Relaxed surfaces of Ni2NbSe3 (P21/m)

Miller indices refer to the conventional cell with roughly a = 6.8 Å, b = 3.5 Å, c = 9.5 Å, beta = 104.5°. A slab's termination, or an adsorbate's site, needn't be the most stable one. Unless it was free, the lattice is the bulk crystal's, which may come from another functional.

A (10-1) slab (4 Nb, 8 Ni and 12 Se atoms), relaxed in PBEsol:
24
Lattice="3.5261 0 0 0 10.3311 0 0 0 24.5042" pbc="T T F"
Se 2.645 1.233 7.423
Se 0.882 4.666 7.383
Se 2.645 8.045 7.602
Ni 2.645 3.454 8.328
Nb 2.645 5.966 8.974
Ni 0.882 8.053 9.132
Ni 2.645 9.887 9.123
Nb 0.882 1.635 9.259
Ni 0.882 4.147 9.891
Se 0.882 9.892 10.653
Se 0.882 6.362 10.817
Se 2.645 2.934 10.852
Se 0.882 1.994 13.653
Se 2.645 8.897 13.687
Se 2.645 5.367 13.852
Ni 2.645 0.781 14.614
Nb 2.645 3.293 15.245
Ni 0.882 5.372 15.381
Ni 2.645 7.206 15.372
Nb 0.882 9.293 15.53
Ni 0.882 1.474 16.177
Se 0.882 7.214 16.902
Se 2.645 0.262 17.122
Se 0.882 3.695 17.082

A (001) slab (4 Nb, 8 Ni and 12 Se atoms), relaxed in PBEsol:
24
Lattice="3.5261 0 0 0 6.8241 0 0 0 32.0777" pbc="T T F"
Ni 0.882 6.639 7.502
Se 2.645 5.228 7.794
Se 0.882 2.003 8.294
Nb 2.645 0.393 9.345
Ni 0.882 1.937 10.668
Se 0.882 6.256 11.159
Se 2.645 3.301 11.422
Ni 2.645 0.771 11.93
Nb 0.882 2.338 13.234
Se 2.645 0.807 14.328
Se 0.882 4.435 14.585
Ni 2.645 3.031 15.202
Ni 0.882 3.793 16.876
Se 2.645 2.389 17.493
Se 0.882 6.018 17.749
Nb 2.645 4.486 18.844
Ni 0.882 6.053 20.147
Se 0.882 3.523 20.656
Se 2.645 0.568 20.919
Ni 2.645 4.887 21.409
Nb 0.882 6.431 22.733
Se 2.645 4.821 23.784
Se 0.882 1.596 24.284
Ni 2.645 0.185 24.575

A (21-3) slab (10 Nb, 20 Ni and 30 Se atoms), relaxed in PBEsol:
60
Lattice="9.8133 0 0 0.3102 10.9118 0 0 0 25.7284" pbc="T T F"
Se 3.058 4.529 7.465
Se 9.711 3.03 7.828
Se 8.733 6.579 7.855
Ni 0.683 7.98 7.931
Se 9.305 10.327 8.367
Ni 2.026 2.829 8.495
Nb 1.012 5.29 8.535
Se 2.827 7.794 8.569
Se 2.706 0.815 9.28
Ni 0.337 1.252 9.364
Nb 1.634 9.718 9.608
Ni 8.877 8.402 9.651
Se 7.054 4.195 9.939
Ni 9.312 3.562 10.021
Ni 1.285 7.143 10.218
Se 6.626 7.983 10.152
Se 6.051 0.864 10.448
Nb 8.491 6.098 10.641
Nb 8.626 10.748 10.966
Se 1.018 5.034 11.094
Ni 7.532 2.451 11.481
Se 9.74 1.794 11.586
Se 0.71 8.797 11.729
Ni 6.221 9.732 11.664
Se 4.49 5.438 12.001
Ni 8.266 8.42 12.017
Ni 6.735 4.793 12.176
Se 3.992 9.207 12.17
Se 3.475 2.148 12.538
Nb 5.906 7.361 12.689
Nb 5.797 1.119 13.039
Se 8.227 6.332 13.19
Ni 4.967 3.687 13.553
Se 8.02 10.185 13.559
Ni 3.437 0.06 13.711
Se 7.213 3.042 13.727
Se 1.49 10.595 14
Se 1.962 6.686 14.142
Ni 5.791 9.66 14.064
Ni 4.171 6.029 14.247
Se 0.871 3.446 14.634
Nb 3.386 8.644 14.762
Nb 3.211 2.382 15.087
Se 5.651 7.616 15.28
Ni 0.605 1.337 15.51
Se 5.076 0.497 15.576
Ni 2.39 4.918 15.707
Se 4.648 4.285 15.789
Ni 2.826 0.078 16.077
Nb 0.566 9.674 16.121
Ni 1.552 7.228 16.364
Se 8.996 7.665 16.449
Se 8.875 0.686 17.159
Nb 0.878 3.191 17.193
Ni 9.677 5.652 17.234
Se 2.707 9.065 17.361
Ni 1.206 0.5 17.798
Se 2.97 1.901 17.873
Se 1.991 5.45 17.9
Se 8.644 3.952 18.263

A (10-5) slab (12 Nb, 24 Ni and 36 Se atoms), relaxed in PBEsol:
72
Lattice="3.5261 0 0 0 32.789 0 0 0 31.1649" pbc="T T F"
Ni 2.645 3.979 7.481
Se 2.645 6.302 7.577
Se 0.882 2.719 8.18
Nb 0.882 5.084 9.064
Ni 2.645 30.261 9.453
Se 2.645 32.584 9.572
Ni 2.645 6.962 9.863
Se 0.882 28.996 10.141
Se 0.882 8.487 10.178
Nb 0.882 31.351 11.048
Se 2.645 4.711 11.082
Ni 0.882 6.228 11.407
Ni 2.645 23.74 11.42
Se 2.645 26.064 11.536
Ni 2.645 0.429 11.86
Se 0.882 22.474 12.109
Se 0.882 1.952 12.189
Nb 2.645 8.104 12.196
Se 2.645 10.497 12.895
Nb 0.882 24.83 13.013
Se 2.645 30.966 13.064
Ni 2.645 17.181 13.397
Ni 0.882 32.471 13.407
Se 2.645 19.507 13.507
Se 0.882 6.956 13.691
Ni 2.645 26.697 13.822
Ni 0.882 9.335 13.888
Se 0.882 15.916 14.092
Nb 2.645 1.562 14.203
Se 0.882 28.219 14.166
Se 2.645 3.961 14.893
Nb 0.882 18.275 14.985
Se 2.645 24.44 15.027
Ni 2.645 10.528 15.283
Ni 0.882 25.96 15.374
Se 2.645 12.913 15.476
Se 0.882 0.407 15.689
Ni 2.645 20.149 15.791
Ni 0.882 2.792 15.882
Se 0.882 21.669 16.138
Nb 2.645 27.834 16.18
Se 0.882 9.359 16.272
Nb 0.882 11.758 16.962
Se 2.645 17.89 16.999
Se 2.645 30.193 17.073
Ni 2.645 3.985 17.277
Ni 0.882 19.412 17.343
Se 2.645 6.364 17.473
Se 0.882 26.602 17.658
Ni 2.645 13.637 17.758
Ni 0.882 28.928 17.768
Se 0.882 15.142 18.101
Nb 2.645 21.279 18.152
Se 0.882 2.823 18.269
Nb 0.882 5.216 18.969
Se 2.645 11.368 18.976
Se 2.645 23.635 19.056
Ni 0.882 12.89 19.305
Se 0.882 20.044 19.629
Ni 0.882 22.368 19.745
Ni 2.645 7.092 19.758
Se 0.882 8.609 20.082
Nb 2.645 14.757 20.117
Se 2.645 4.832 20.987
Se 2.645 17.112 21.024
Ni 0.882 6.358 21.302
Se 0.882 13.524 21.593
Ni 0.882 15.847 21.712
Nb 2.645 8.236 22.101
Se 2.645 10.6 22.985
Se 0.882 7.018 23.587
Ni 0.882 9.341 23.684

A (10-4) slab (10 Nb, 20 Ni and 30 Se atoms), relaxed in PBEsol:
60
Lattice="3.5261 0 0 0 26.3308 0 0 0 30.7006" pbc="T T F"
Se 2.645 6.274 7.388
Ni 2.645 3.95 7.464
Se 0.882 2.746 8.255
Nb 0.882 5.169 8.961
Ni 2.645 7.102 9.619
Se 0.882 8.646 9.82
Ni 2.645 23.942 9.94
Se 2.645 26.267 9.879
Se 0.882 22.733 10.723
Se 2.645 4.947 11.001
Ni 0.882 6.484 11.212
Nb 0.882 25.15 11.446
Nb 2.645 8.413 11.861
Ni 2.645 0.744 12.112
Se 0.882 2.286 12.323
Se 2.645 19.869 12.323
Se 2.645 10.85 12.381
Ni 2.645 17.543 12.409
Se 0.882 16.34 13.205
Se 0.882 7.378 13.437
Ni 0.882 9.766 13.457
Se 2.645 24.921 13.484
Ni 0.882 0.118 13.712
Nb 0.882 18.766 13.9
Nb 2.645 2.054 14.361
Ni 2.645 20.699 14.546
Ni 2.645 11.059 14.759
Se 2.645 13.451 14.77
Se 0.882 22.244 14.761
Se 2.645 4.499 14.868
Se 0.882 9.968 15.833
Se 0.882 1.015 15.931
Ni 0.882 3.408 15.941
Se 2.645 18.554 15.94
Ni 0.882 20.098 16.155
Nb 0.882 12.413 16.34
Nb 2.645 22.031 16.801
Ni 2.645 14.349 16.989
Ni 2.645 4.701 17.244
Se 0.882 15.876 17.216
Se 2.645 7.089 17.263
Se 2.645 24.457 17.496
Se 0.882 3.616 18.32
Ni 0.882 23.254 18.292
Se 2.645 12.18 18.377
Se 0.882 20.928 18.378
Ni 0.882 13.723 18.589
Nb 0.882 6.054 18.84
Nb 2.645 15.647 19.255
Ni 2.645 7.983 19.488
Se 0.882 9.52 19.7
Se 2.645 18.065 19.978
Se 0.882 14.531 20.821
Ni 0.882 16.856 20.761
Se 2.645 5.821 20.88
Ni 0.882 7.365 21.082
Nb 2.645 9.298 21.74
Se 2.645 11.721 22.445
Ni 0.882 10.517 23.237
Se 0.882 8.193 23.313

A (011) slab (8 Nb, 16 Ni and 24 Se atoms), relaxed in PBEsol with the first 16 atoms held:
48
Lattice="6.8241 0 0 -2.7343 10.1211 0 0 0 27.5421" pbc="T T F"
Se 2.391 0.44 11.798
Nb -0.398 5.954 11.967
Nb 4.488 1.711 12.27
Se 1.699 7.224 12.439
Se 0.568 3.639 12.987
Ni 4.869 4.114 13.164
Ni 1.057 9.371 13.237
Se 6.018 0.071 13.542
Se 4.896 6.365 14
Ni 0.299 7.186 14.305
Ni 6.045 2.322 14.378
Se 3.522 2.797 14.555
Se -0.343 9.333 15.103
Nb -0.398 4.725 15.272
Nb 4.488 0.482 15.576
Se 1.699 5.995 15.744
Se -1.047 7.729 6.707
Se 4.086 4.893 7.786
Ni -0.297 9.296 8.129
Se 2.133 1.419 8.222
Ni -0.956 3.88 8.677
Nb -0.456 6.753 8.832
Se 1.557 8.39 9.029
Nb 3.515 3.088 9.406
Se 0.902 4.707 9.629
Ni 3.626 0.478 9.842
Se 5.676 1.649 9.845
Ni 4.495 5.484 10.026
Se -1.942 7.646 10.7
Ni 0.305 8.378 10.948
Ni -0.825 3.625 11.079
Se 3.279 4.256 11.586
Se 0.811 2.179 15.956
Ni 4.914 2.811 16.463
Ni 1.051 8.179 16.594
Se 3.298 8.911 16.842
Ni 6.419 0.952 17.516
Se 5.238 4.787 17.697
Ni 0.463 5.958 17.7
Se 3.188 1.729 17.913
Nb 0.574 3.348 18.136
Se -0.201 8.167 18.513
Nb 1.811 9.804 18.71
Ni 5.045 2.556 18.865
Se 1.956 5.017 19.32
Ni 1.652 7.261 19.413
Se 0.003 1.543 19.756
Se 2.403 8.828 20.835

A (011) slab (12 Nb, 24 Ni and 36 Se atoms), relaxed in PBEsol with the first 16 atoms held:
72
Lattice="6.8241 0 0 -2.7343 10.1211 0 0 0 34.1524" pbc="T T F"
Se -0.343 9.333 15.103
Nb -0.398 4.725 15.272
Nb 4.488 0.482 15.576
Se 1.699 5.995 15.744
Se 0.568 2.411 16.292
Ni 4.869 2.885 16.469
Ni 1.057 8.143 16.542
Se 3.283 8.963 16.847
Se 4.896 5.137 17.305
Ni 0.299 5.957 17.61
Ni 6.045 1.094 17.684
Se 3.522 1.568 17.86
Se -0.343 8.105 18.409
Nb -0.398 3.497 18.577
Nb 1.754 9.375 18.881
Se 1.699 4.767 19.049
Se -1.225 7.816 6.756
Se 3.894 5.016 7.854
Ni -0.503 9.374 8.199
Se 1.958 1.503 8.277
Ni 5.69 3.98 8.69
Nb -0.612 6.814 8.865
Se 1.393 8.478 9.002
Nb 3.324 3.195 9.459
Se 0.758 4.766 9.614
Se 5.5 1.757 9.815
Ni 3.466 0.565 9.863
Ni 4.341 5.581 10.087
Se -2.065 7.732 10.765
Ni 0.187 8.441 10.946
Ni 5.812 3.714 11.084
Se 3.197 4.325 11.676
Se 2.283 0.478 11.858
Nb -0.533 6.025 12.024
Nb 4.37 1.79 12.278
Se 1.6 7.257 12.4
Se 0.418 3.666 12.93
Ni 0.997 9.405 13.202
Ni 4.813 4.149 13.271
Se 5.95 0.137 13.414
Se 4.86 6.423 14.082
Ni 0.278 7.197 14.32
Ni 6.007 2.311 14.385
Se 3.445 2.759 14.596
Se 0.645 1.22 19.556
Ni 4.907 1.668 19.767
Ni 1.077 6.903 19.832
Se 3.319 7.677 20.071
Se 4.964 3.842 20.739
Ni 3.367 9.951 20.881
Ni 0.359 4.695 20.95
Se 3.672 0.313 21.223
Se -0.244 6.843 21.752
Nb -0.28 2.189 21.874
Nb 1.889 8.075 22.128
Se 1.807 3.501 22.294
Se -1.841 9.775 22.476
Ni 5.102 0.264 23.068
Ni 1.169 5.659 23.207
Se 3.42 6.368 23.388
Ni 3.839 8.519 24.065
Se 5.414 2.222 24.338
Ni 0.624 3.414 24.289
Se 0.598 9.334 24.538
Nb 0.766 0.784 24.694
Se -0.037 5.622 25.15
Nb 1.968 7.286 25.287
Ni 2.49 10.12 25.462
Se 2.132 2.476 25.875
Ni 1.859 4.727 25.953
Se 4.286 9.084 26.299
Se 2.581 6.284 27.396

A (31-3) slab (12 Nb, 24 Ni and 36 Se atoms), relaxed in PBEsol:
72
Lattice="10.3311 0 0 -2.7016 12.2951 0 0 0 27.6392" pbc="T T F"
Se 4.065 8.239 7.566
Se 6.41 10.937 8.303
Se -0.327 10.561 8.482
Ni 4.075 10.371 8.94
Se 5.586 0.002 9.158
Nb 5.889 8.646 9.161
Ni -0.406 8.472 9.429
Se 7.946 7.455 9.649
Ni 3.345 8.178 9.698
Ni 8.066 9.917 9.726
Nb 1.671 10.002 9.853
Se 9.075 1.598 10.099
Se 2.257 1.454 10.247
Se 1.328 7.53 10.424
Ni -0.465 11.444 10.657
Ni 6.847 1.106 10.824
Nb 5.982 11.444 10.762
Se 5.658 3.107 10.967
Ni 3.529 11.062 11.321
Nb 4.349 0.789 11.418
Se 4.736 8.992 11.362
Ni 0.43 0.692 11.552
Se 9.08 4.608 11.921
Se -2.294 10.688 11.942
Se 2.26 4.499 12.048
Se 1.264 10.68 12.224
Ni 2.268 2.206 12.458
Nb 8.692 2.137 12.579
Ni 6.867 4.132 12.69
Se 5.659 6.13 12.794
Se 4.704 12.115 13.047
Ni 6.174 1.813 13.094
Nb 4.349 3.807 13.224
Ni 0.431 3.722 13.368
Se -1.26 7.592 13.729
Se 0.434 1.419 13.77
Se 3.962 1.349 13.91
Se 2.268 7.522 13.87
Ni 2.271 5.218 14.271
Nb 8.684 5.134 14.416
Ni 6.859 7.128 14.545
Se 5.628 9.121 14.592
Se 7.374 2.81 14.846
Ni 6.166 4.809 14.95
Nb 4.341 6.803 15.061
Ni 0.434 6.735 15.181
Se -1.264 10.555 15.415
Se 0.441 4.442 15.591
Se 3.953 4.333 15.719
Se 2.294 10.548 15.697
Ni 2.272 8.249 16.088
Nb -1.648 8.151 16.221
Ni 6.803 10.174 16.318
Se 5.595 12.243 16.277
Se 7.375 5.834 16.672
Ni 6.186 7.835 16.815
Nb 4.349 9.791 16.877
Ni 0.465 9.792 16.982
Se 1.373 1.411 17.215
Se 0.445 7.487 17.392
Se 3.958 7.343 17.541
Nb -1.671 11.234 17.786
Ni 9.688 0.763 17.941
Ni 2.266 11.318 17.913
Se 5.086 1.486 17.991
Ni 3.108 0.469 18.211
Nb 7.143 0.295 18.478
Se 7.447 8.939 18.481
Ni 6.256 10.865 18.7
Se 0.327 10.674 19.157
Se 3.921 10.298 19.336
Se 8.968 0.702 20.073

A (30-2) slab (10 Nb, 20 Ni and 30 Se atoms), relaxed in PBEsol:
60
Lattice="3.5261 0 0 0 28.9774 0 0 0 28.5023" pbc="T T F"
Se 2.645 8.517 7.764
Se 0.882 4.995 8.058
Se 2.645 1.609 8.729
Ni 2.645 3.957 9.194
Ni 0.882 8.507 9.206
Nb 2.645 6.573 9.362
Se 2.645 27.159 9.584
Se 0.882 23.788 10.025
Nb 0.882 2.35 10.458
Ni 0.882 4.946 10.595
Ni 2.645 0.285 10.718
Se 2.645 20.412 10.753
Ni 0.882 27.46 11.079
Se 0.882 7.255 11.163
Ni 2.645 22.781 11.187
Nb 2.645 25.377 11.327
Se 2.645 16.967 11.738
Se 2.645 3.92 11.778
Se 0.882 0.579 12.22
Se 0.882 13.617 12.352
Nb 0.882 21.191 12.461
Ni 0.882 23.774 12.58
Ni 2.645 19.124 12.772
Se 0.882 26.126 13.057
Se 2.645 10.306 13.236
Ni 0.882 17.33 13.214
Ni 2.645 12.683 13.585
Nb 2.645 15.272 13.576
Se 2.645 22.782 13.767
Se 2.645 6.945 14.242
Se 0.882 19.468 14.261
Se 0.882 3.631 14.736
Nb 0.882 11.141 14.927
Ni 0.882 13.729 14.917
Ni 2.645 9.082 15.288
Se 0.882 16.107 15.266
Se 2.645 0.287 15.445
Ni 0.882 7.289 15.73
Ni 2.645 2.639 15.923
Nb 2.645 5.222 16.042
Se 2.645 12.795 16.151
Se 2.645 25.834 16.282
Se 0.882 22.493 16.725
Se 0.882 9.445 16.765
Nb 0.882 1.035 17.176
Ni 0.882 3.632 17.316
Se 2.645 19.158 17.34
Ni 2.645 27.93 17.423
Se 0.882 6.001 17.749
Ni 0.882 26.128 17.784
Ni 2.645 21.466 17.908
Nb 2.645 24.063 18.044
Se 2.645 2.625 18.477
Se 0.882 28.231 18.918
Nb 0.882 19.839 19.14
Ni 2.645 17.906 19.296
Ni 0.882 22.456 19.308
Se 0.882 24.804 19.773
Se 2.645 21.418 20.444
Se 0.882 17.895 20.738
